Relaxed point defects in PtNi3 (Pm-3m)

Each is one defect in a periodic cell, named by the atoms that it adds and removes. Nearby atoms may have rearranged, and its site needn't be the most stable one. Unless it was free, the lattice is the bulk crystal's, which may come from another functional.

One Pt vacancy (Ni48Pt15, net moment 45.4 μB), relaxed in r2SCAN:
63
Lattice="-7.2456 -7.2456 0 0 7.2456 7.2456 -7.2456 0 -7.2456" pbc="T T T"
Ni -7.246 -1.769 -5.476
Ni -5.476 0 -5.476
Ni -10.881 -5.436 -5.436
Ni -12.682 -3.636 -5.436
Ni -9.055 -3.61 -5.436
Ni -10.855 -1.809 -5.436
Pt -7.246 0 -3.656
Ni -12.682 -5.436 -3.636
Ni -9.055 -5.436 -3.61
Pt -10.868 -3.623 -3.623
Pt -7.246 -3.623 -3.623
Ni -12.682 -1.809 -3.61
Ni -9.055 -1.809 -3.636
Pt -3.623 0 -3.623
Ni -7.246 -5.476 -1.769
Ni -10.855 -5.436 -1.809
Ni -12.682 -3.61 -1.809
Ni -9.055 -3.636 -1.809
Ni -10.881 -1.809 -1.809
Ni -7.246 -1.814 -1.814
Ni -9.059 0 -1.814
Ni -5.432 0 -1.814
Ni -1.769 0 -1.769
Ni -7.246 1.814 -1.814
Ni -5.476 -5.476 0
Pt -7.246 -3.656 0
Pt -3.623 -3.623 0
Ni -9.059 -1.814 0
Ni -5.432 -1.814 0
Ni -1.769 -1.769 0
Pt -10.901 0 0
Pt -7.246 0 0
Pt -3.59 0 0
Ni -9.059 1.814 0
Ni -5.432 1.814 0
Ni -1.769 1.769 0
Pt -3.623 3.623 0
Pt -7.246 3.656 0
Ni -5.476 5.476 0
Ni -7.246 -1.814 1.814
Ni -9.059 0 1.814
Ni -5.432 0 1.814
Ni -1.769 0 1.769
Ni -7.246 1.814 1.814
Ni -3.61 1.809 1.809
Ni 0 1.769 1.769
Ni -5.436 3.636 1.809
Ni -1.809 3.61 1.809
Ni -3.636 5.436 1.809
Pt -3.623 0 3.623
Ni -5.436 1.809 3.636
Ni -1.809 1.809 3.61
Pt -3.623 3.623 3.623
Pt 0 3.623 3.623
Ni -5.436 5.436 3.61
Ni -1.809 5.436 3.636
Pt -7.246 0 3.656
Ni -3.636 1.809 5.436
Ni -5.436 3.61 5.436
Ni -1.809 3.636 5.436
Ni -3.61 5.436 5.436
Ni -5.476 0 5.476
Ni 0 5.476 5.476
